Relaxed structures from a DFT study of the aqueous cleavage of the Si-N bond of Si(NHSiH3)2(OH)-NHSiH3 (a cluster model of silicon nitride) by H2F3⁻; 3 further explicit waters

They can include metastable forms and fragments. Learned potentials proposed many of the starting structures.

The reactants' complex (3 F, 21 H, 3 N, 4 O and 4 Si atoms, charge -1, singlet), relaxed in B3LYP-D4 in a continuum of water:
35
pbc="F F F"
O 0.424 0.055 1.263
Si -0.074 1.119 0.101
N -1.413 0.468 -0.746
Si -2.843 1.309 -1.22
N -0.492 2.64 0.778
Si 0.028 4.188 0.208
N 1.21 1.393 -1.006
Si 1.128 1.195 -2.721
F -1.294 -2.509 -0.828
F 0.893 -2.923 -1.339
F 2.724 -3.19 2.265
O 2.329 -1.694 0.468
O 0.243 -3.78 3.191
O -1.258 -1.91 1.818
H -0.231 -0.652 1.551
H -1.416 -0.547 -0.899
H -2.515 2.593 -1.887
H -3.749 1.628 -0.082
H -3.592 0.447 -2.17
H -1.099 2.645 1.599
H 1.484 4.419 0.407
H -0.716 5.221 0.971
H -0.249 4.367 -1.24
H 2.126 1.642 -0.629
H 0.031 2 -3.317
H 0.914 -0.216 -3.137
H 2.421 1.657 -3.286
H -0.2 -2.72 -1.096
H 2.549 -2.518 1.451
H 1.698 -0.995 0.786
H 1.827 -2.174 -0.246
H 0.038 -4.691 2.931
H 1.163 -3.628 2.878
H -0.752 -2.614 2.293
H -1.339 -2.225 0.89

The products' complex (3 F, 21 H, 3 N, 4 O and 4 Si atoms, charge -1, singlet), relaxed in B3LYP-D4 in a continuum of water:
35
pbc="F F F"
O 0.897 -1 -1.269
Si 1.366 -1.084 0.349
N 0.174 -0.716 1.563
Si -0.961 -1.8 2.258
N 3.01 -1.515 0.72
Si 4.348 -0.456 0.931
N -2.832 0.86 -1.3
Si -3.391 1.085 0.41
F -1.033 2.631 -1.837
F 1.875 0.615 0.321
F 0.872 -2.746 0.383
O 0.31 2.88 0.443
O 0.995 1.306 -2.764
O -1.672 -1.664 -1.684
H 1.002 -0.129 -1.721
H 0.1 0.257 1.851
H -1.783 -1.027 3.23
H -0.345 -2.931 3.001
H -1.91 -2.396 1.274
H 3.197 -2.507 0.843
H 4.188 0.511 2.051
H 5.533 -1.301 1.25
H 4.692 0.338 -0.28
H -2.404 -0.091 -1.456
H -4.091 2.383 0.451
H -4.292 -0.041 0.723
H -2.179 1.078 1.244
H -2.085 1.597 -1.564
H 0.87 2.079 0.425
H -3.599 0.95 -1.977
H -0.214 2.824 -0.393
H 0.225 1.85 -2.436
H 1.778 1.845 -2.577
H -1.935 -2.216 -0.931
H -0.707 -1.47 -1.532

An intermediate (3 F, 21 H, 3 N, 4 O and 4 Si atoms, charge -1, singlet), relaxed in B3LYP-D4 in a continuum of water:
35
pbc="F F F"
O -1.096 -1.246 0.823
Si 0.488 -0.702 0.54
N 1.29 0.147 1.826
Si 2.416 -0.534 2.945
N 1.194 -1.009 -1.008
Si 2.207 -2.338 -1.427
N -0.314 0.987 -0.113
Si 0.745 2.39 -0.467
F -1.997 0.574 -2.374
F 1.147 -2.201 1.14
F -4.393 0.898 0.663
O 0.326 0.61 -3.543
O -3.232 -0.67 -0.65
O -2.258 1.973 1.82
H -1.128 -2.137 1.201
H 1.046 1.115 2.02
H 3.585 -1.161 2.278
H 1.831 -1.544 3.866
H 2.918 0.589 3.784
H 0.975 -0.392 -1.793
H 3.453 -2.412 -0.62
H 2.604 -2.145 -2.849
H 1.544 -3.667 -1.333
H -0.894 0.783 -0.953
H 0.99 3.081 0.817
H 2.012 1.925 -1.06
H 0.03 3.287 -1.401
H -1.01 1.294 0.601
H -3.819 0.098 -0.019
H 0.393 -0.136 -4.156
H -0.596 0.559 -3.172
H -2.77 -0.159 -1.424
H -2.467 -0.964 -0.076
H -3.091 1.589 1.447
H -2.13 1.518 2.666

An intermediate (3 F, 21 H, 3 N, 4 O and 4 Si atoms, charge -1, singlet), relaxed in B3LYP-D4 in a continuum of water:
35
pbc="F F F"
O -0.975 0.567 -0.163
Si -0.075 -0.839 -0.273
N 1.352 0.303 -1.155
Si 1.028 1.021 -2.772
N 1.041 -1.218 1.022
Si 0.862 -2.601 2.061
N -0.199 -1.814 -1.698
Si -1.355 -3.069 -1.979
F -2.455 3.494 1.749
F -1.299 -1.777 0.508
F -2.173 1.243 2.14
O -0.754 3.3 -0.446
O 0.463 1.031 2.826
O 1.67 2.571 0.783
H -1.54 0.654 0.638
H 1.549 1.063 -0.474
H 1.357 -0.016 -3.771
H 1.906 2.2 -2.942
H -0.39 1.411 -2.854
H 2.011 -0.924 0.911
H 0.581 -3.863 1.33
H -0.201 -2.409 3.077
H 2.156 -2.765 2.775
H 0.518 -1.744 -2.417
H -1.131 -3.554 -3.367
H -2.756 -2.584 -1.881
H -1.22 -4.237 -1.07
H 2.224 -0.24 -1.208
H -2.342 2.448 1.944
H -0.85 2.319 -0.471
H -1.348 3.557 0.288
H -0.502 1.148 2.677
H 0.678 0.234 2.292
H 1.287 2.099 1.557
H 0.885 2.989 0.362

An intermediate (3 F, 21 H, 3 N, 4 O and 4 Si atoms, charge -1, singlet), relaxed in B3LYP-D4 in a continuum of water:
35
pbc="F F F"
O 1.323 -0.06 0.913
Si -0.345 -0.55 0.245
N -0.64 -1.472 1.689
Si -2.078 -2.328 2.087
N 0.403 -1.303 -1.163
Si -0.401 -2.429 -2.206
N -0.836 1.113 0.103
Si -2.305 1.697 -0.572
F -1.921 -1.043 -0.367
F 2.885 -1.855 1.488
F 1.29 1.374 2.836
O 0.916 1.034 -2.8
O 2.587 1.713 -0.683
O 1.604 3.581 1.161
H 1.832 0.523 0.282
H 0.088 -1.483 2.4
H -2.388 -3.456 1.168
H -3.293 -1.472 2.148
H -1.88 -2.909 3.444
H 1.407 -1.463 -1.088
H -1.416 -1.771 -3.066
H 0.64 -3.005 -3.101
H -1.058 -3.565 -1.508
H -0.165 1.829 0.369
H -2.232 3.185 -0.557
H -2.534 1.283 -1.982
H -3.52 1.311 0.195
H 2.238 -1.127 1.248
H 1.413 0.719 -3.57
H 0.745 3.993 0.983
H 0.676 0.214 -2.3
H 2.224 2.475 -0.178
H 2.028 1.625 -1.489
H 1.29 0.72 2.026
H 1.422 2.902 1.843
